Relaxed surfaces of CuPdO3 (Cmmm)

Miller indices refer to the conventional cell with roughly a = 7.0 Å, b = 9.8 Å, c = 3.0 Å. A slab's termination, or an adsorbate's site, needn't be the most stable one. Unless it was free, the lattice is the bulk crystal's, which may come from another functional.

A (021) slab (8 Cu, 24 O and 8 Pd atoms), relaxed in r2SCAN:
40
Lattice="6.7691 0 0 -3.1121 6.0113 0 0 0 23.4002" pbc="T T F"
O -1.108 3.24 7.13
O 0.271 5.505 7.13
O -2.751 5.792 7.313
Pd 2.084 0.743 7.794
Cu 0.443 3.848 7.82
Pd 3.955 3.819 7.794
Cu 5.534 0.751 7.888
O 3.84 1.782 8.345
O 0.678 2.115 8.464
O 2.091 4.437 8.464
O 1.985 0.379 9.863
O 5.744 0.624 9.927
O 4.233 4.075 9.863
Pd 0.639 1.684 10.416
Cu 4.027 1.668 10.371
Pd 2.456 4.67 10.416
Cu -0.948 4.695 10.475
O 2.318 2.708 10.967
O -0.737 2.975 11.036
O 0.676 5.298 11.036
O 0.568 1.245 12.364
O 4.283 1.512 12.433
O 2.813 4.934 12.364
Cu -2.332 5.537 12.926
Pd -0.807 2.537 12.984
Cu 2.574 2.552 13.029
Pd 1.033 5.562 12.984
O 2.368 0.146 13.537
O 0.857 3.597 13.474
O 4.616 3.841 13.537
O -0.846 2.105 14.937
O 1.398 5.795 14.937
O 2.761 2.438 15.055
Cu 1.067 3.469 15.513
Pd 2.646 0.401 15.606
Cu 6.158 0.372 15.58
Pd 4.517 3.477 15.606
O -0.529 4.44 16.087
O 0.94 0.981 16.271
O 3.218 4.726 16.271

A (021) slab with O added as an adsorbate (8 Cu, 25 O and 8 Pd atoms, net moment 2 μB), relaxed in r2SCAN with the first 20 atoms held:
41
Lattice="6.7691 0 0 -3.1121 6.0113 0 0 0 23.4002" pbc="T T F"
O -1.108 3.24 5.88
O 0.271 5.505 5.88
O -2.751 5.792 6.063
Pd 2.084 0.743 6.544
Pd 3.955 3.819 6.544
Cu 5.534 0.751 6.638
Cu 0.443 3.848 6.57
O 3.84 1.782 7.095
O 0.678 2.115 7.214
O 2.091 4.437 7.214
O 1.985 0.379 8.613
O 4.233 4.075 8.613
O 5.744 0.624 8.677
Cu 4.027 1.668 9.121
Pd 0.639 1.684 9.166
Cu -0.948 4.695 9.225
Pd 2.456 4.67 9.166
O 2.318 2.708 9.717
O -0.737 2.975 9.786
O 0.676 5.298 9.786
O 0.647 1.264 11.129
O 2.801 4.996 11.089
O 4.276 1.504 11.169
Pd -0.78 2.531 11.742
Cu 2.61 2.522 11.724
Cu -2.332 5.532 11.692
Pd 1.007 5.582 11.733
O 0.902 3.605 12.246
O 4.549 3.78 12.273
O 2.342 0.002 12.451
O -0.759 2.165 13.699
O 2.925 2.414 13.796
O 1.374 5.863 13.752
Cu 1.781 3.956 13.982
Pd 4.654 3.508 14.299
Cu 6.188 0.462 14.367
Pd 2.624 0.517 14.512
O 3.227 4.737 14.916
O -0.559 4.506 15.107
O 0.923 1.011 15.191
O -1.253 3.889 16.101

A (021) slab with O added as an adsorbate (8 Cu, 25 O and 8 Pd atoms, net moment 2 μB), relaxed in r2SCAN with the first 20 atoms held:
41
Lattice="6.7691 0 0 -3.1121 6.0113 0 0 0 23.4002" pbc="T T F"
O -1.108 3.24 5.88
O 0.271 5.505 5.88
O -2.751 5.792 6.063
Pd 2.084 0.743 6.544
Pd 3.955 3.819 6.544
Cu 5.534 0.751 6.638
Cu 0.443 3.848 6.57
O 3.84 1.782 7.095
O 0.678 2.115 7.214
O 2.091 4.437 7.214
O 1.985 0.379 8.613
O 4.233 4.075 8.613
O 5.744 0.624 8.677
Cu 4.027 1.668 9.121
Pd 0.639 1.684 9.166
Cu -0.948 4.695 9.225
Pd 2.456 4.67 9.166
O 2.318 2.708 9.717
O -0.737 2.975 9.786
O 0.676 5.298 9.786
O 0.561 1.235 11.108
O 2.818 4.921 11.12
O 4.287 1.514 11.184
Pd -0.798 2.538 11.742
Cu -2.338 5.532 11.706
Pd 1.035 5.553 11.732
Cu 2.579 2.533 11.764
O 0.871 3.585 12.225
O 2.369 0.142 12.282
O 4.641 3.861 12.379
O -0.779 2.064 13.674
O 1.392 5.802 13.672
O 2.786 2.373 13.773
Cu 6.164 0.319 14.314
Cu 1.141 3.468 14.272
Pd 2.656 0.349 14.354
Pd 4.551 3.363 14.35
O -0.492 4.389 14.825
O 3.155 4.625 14.888
O 0.947 0.882 15.018
O 4.484 2.469 15.979

A (021) slab with O added as an adsorbate (8 Cu, 25 O and 8 Pd atoms), relaxed in r2SCAN with the first 20 atoms held:
41
Lattice="6.7691 0 0 -3.1121 6.0113 0 0 0 23.4002" pbc="T T F"
O -1.108 3.24 5.88
O 0.271 5.505 5.88
O -2.751 5.792 6.063
Pd 2.084 0.743 6.544
Pd 3.955 3.819 6.544
Cu 5.534 0.751 6.638
Cu 0.443 3.848 6.57
O 3.84 1.782 7.095
O 0.678 2.115 7.214
O 2.091 4.437 7.214
O 1.985 0.379 8.613
O 4.233 4.075 8.613
O 5.744 0.624 8.677
Cu 4.027 1.668 9.121
Pd 0.639 1.684 9.166
Cu -0.948 4.695 9.225
Pd 2.456 4.67 9.166
O 2.318 2.708 9.717
O -0.737 2.975 9.786
O 0.676 5.298 9.786
O 0.58 1.245 11.117
O 2.813 4.934 11.113
O 4.28 1.509 11.181
Pd -0.798 2.535 11.739
Cu -2.331 5.533 11.672
Pd 1.025 5.551 11.728
Cu 2.589 2.545 11.777
O 0.874 3.598 12.248
O 2.357 0.123 12.307
O 4.618 3.836 12.279
O -0.828 2.091 13.689
O 1.394 5.77 13.669
O 2.799 2.415 13.79
Cu 6.117 0.378 14.344
Cu 1.118 3.471 14.317
Pd 2.69 0.416 14.394
Pd 4.544 3.491 14.361
O -0.543 4.483 14.868
O 3.224 4.723 15.013
O 0.932 0.919 15.303
O 0.906 2.194 15.733

A (021) slab (8 Cu, 24 O and 8 Pd atoms, net moment 2 μB), relaxed in r2SCAN with the first 20 atoms held:
40
Lattice="6.7691 0 0 -3.1121 6.0113 0 0 0 23.4002" pbc="T T F"
O -1.108 3.24 5.88
O 0.271 5.505 5.88
O -2.751 5.792 6.063
Pd 2.084 0.743 6.544
Pd 3.955 3.819 6.544
Cu 5.534 0.751 6.638
Cu 0.443 3.848 6.57
O 3.84 1.782 7.095
O 0.678 2.115 7.214
O 2.091 4.437 7.214
O 1.985 0.379 8.613
O 4.233 4.075 8.613
O 5.744 0.624 8.677
Cu 4.027 1.668 9.121
Pd 0.639 1.684 9.166
Cu -0.948 4.695 9.225
Pd 2.456 4.67 9.166
O 2.318 2.708 9.717
O -0.737 2.975 9.786
O 0.676 5.298 9.786
O 0.576 1.25 11.116
O 2.812 4.937 11.112
O 4.285 1.514 11.171
Cu -2.331 5.536 11.666
Pd 1.02 5.571 11.721
Pd -0.798 2.54 11.754
Cu 2.588 2.501 11.755
O 0.876 3.595 12.244
O 2.36 0.135 12.294
O 4.624 3.852 12.31
O -0.82 2.113 13.704
O 1.338 5.809 13.707
O 2.844 2.363 13.765
Cu 1.675 3.884 14.05
Pd 2.523 0.367 14.391
Cu 6.11 0.39 14.366
Pd 4.562 3.452 14.376
O -0.681 4.527 14.942
O 3.127 4.681 15.013
O 0.871 0.933 15.115

A (021) slab with O2H added as an adsorbate (8 Cu, 1 H, 26 O and 8 Pd atoms, net moment 1 μB), relaxed in r2SCAN with the first 20 atoms held:
43
Lattice="6.7691 0 0 -3.1121 6.0113 0 0 0 23.4002" pbc="T T F"
O -1.108 3.24 5.88
O 0.271 5.505 5.88
O -2.751 5.792 6.063
Pd 2.084 0.743 6.544
Pd 3.955 3.819 6.544
Cu 5.534 0.751 6.638
Cu 0.443 3.848 6.57
O 3.84 1.782 7.095
O 0.678 2.115 7.214
O 2.091 4.437 7.214
O 1.985 0.379 8.613
O 4.233 4.075 8.613
O 5.744 0.624 8.677
Cu 4.027 1.668 9.121
Pd 0.639 1.684 9.166
Cu -0.948 4.695 9.225
Pd 2.456 4.67 9.166
O 2.318 2.708 9.717
O -0.737 2.975 9.786
O 0.676 5.298 9.786
O 0.578 1.243 11.104
O 2.83 4.911 11.108
O 4.298 1.507 11.182
Pd -0.781 2.527 11.737
Cu 2.592 2.526 11.726
Pd 1.057 5.544 11.738
Cu -2.335 5.543 11.764
O 0.894 3.575 12.219
O 2.392 0.128 12.406
O 4.669 3.845 12.439
O -0.776 2.04 13.676
O 2.854 2.388 13.745
O 1.499 5.75 13.669
Cu 1.122 3.413 14.239
Cu 6.266 0.317 14.307
Pd 2.81 0.42 14.346
Pd 4.58 3.356 14.337
O -0.442 4.389 14.816
O 1.048 0.995 14.964
O 3.298 4.654 14.986
O 3.724 0.91 16.08
O 4.093 2.284 16.191
H 3.29 2.735 16.508

A (021) slab with O2H added as an adsorbate (8 Cu, 1 H, 26 O and 8 Pd atoms, net moment 1 μB), relaxed in r2SCAN with the first 20 atoms held:
43
Lattice="6.7691 0 0 -3.1121 6.0113 0 0 0 23.4002" pbc="T T F"
O -1.108 3.24 5.88
O 0.271 5.505 5.88
O -2.751 5.792 6.063
Pd 2.084 0.743 6.544
Pd 3.955 3.819 6.544
Cu 5.534 0.751 6.638
Cu 0.443 3.848 6.57
O 3.84 1.782 7.095
O 0.678 2.115 7.214
O 2.091 4.437 7.214
O 1.985 0.379 8.613
O 4.233 4.075 8.613
O 5.744 0.624 8.677
Cu 4.027 1.668 9.121
Pd 0.639 1.684 9.166
Cu -0.948 4.695 9.225
Pd 2.456 4.67 9.166
O 2.318 2.708 9.717
O -0.737 2.975 9.786
O 0.676 5.298 9.786
O 0.558 1.24 11.112
O 2.814 4.925 11.123
O 4.285 1.516 11.174
Cu 2.582 2.486 11.745
Cu -2.339 5.537 11.696
Pd 1.02 5.562 11.72
Pd -0.802 2.546 11.756
O 0.875 3.586 12.233
O 2.358 0.149 12.276
O 4.639 3.87 12.378
O -0.824 2.095 13.684
O 2.833 2.342 13.738
O 1.335 5.791 13.707
Cu 1.675 3.868 14.043
Pd 2.531 0.346 14.388
Cu 6.1 0.373 14.383
Pd 4.563 3.399 14.376
O -0.648 4.492 14.913
O 3.132 4.652 14.987
O 0.881 0.909 15.11
O 4.37 2.64 16.174
O 5.285 1.605 16.35
H -0.656 2.056 16.596

A (021) slab with O2H added as an adsorbate (8 Cu, 1 H, 26 O and 8 Pd atoms, net moment 3 μB), relaxed in r2SCAN with the first 20 atoms held:
43
Lattice="6.7691 0 0 -3.1121 6.0113 0 0 0 23.4002" pbc="T T F"
O -1.108 3.24 5.88
O 0.271 5.505 5.88
O -2.751 5.792 6.063
Pd 2.084 0.743 6.544
Pd 3.955 3.819 6.544
Cu 5.534 0.751 6.638
Cu 0.443 3.848 6.57
O 3.84 1.782 7.095
O 0.678 2.115 7.214
O 2.091 4.437 7.214
O 1.985 0.379 8.613
O 4.233 4.075 8.613
O 5.744 0.624 8.677
Cu 4.027 1.668 9.121
Pd 0.639 1.684 9.166
Cu -0.948 4.695 9.225
Pd 2.456 4.67 9.166
O 2.318 2.708 9.717
O -0.737 2.975 9.786
O 0.676 5.298 9.786
O 0.527 1.23 11.096
O 2.824 4.878 11.126
O 4.279 1.527 11.166
Pd -0.838 2.553 11.721
Cu 2.614 2.563 11.725
Cu -2.324 5.528 11.655
Pd 1.041 5.546 11.751
O 2.375 0.177 12.245
O 0.86 3.563 12.25
O 4.712 3.922 12.387
O -0.956 2.109 13.729
O 1.375 5.771 13.714
O 2.83 2.39 13.755
Cu 0.907 2.697 14.037
Cu 6.09 0.349 14.374
Pd 2.683 0.426 14.358
Pd 4.377 3.44 14.507
O 0.918 1.025 14.973
O -0.691 4.54 14.955
O 3.174 4.784 15.26
H 1.926 4.297 15.715
O 1.115 3.672 16.04
O -0.034 4.454 16.232
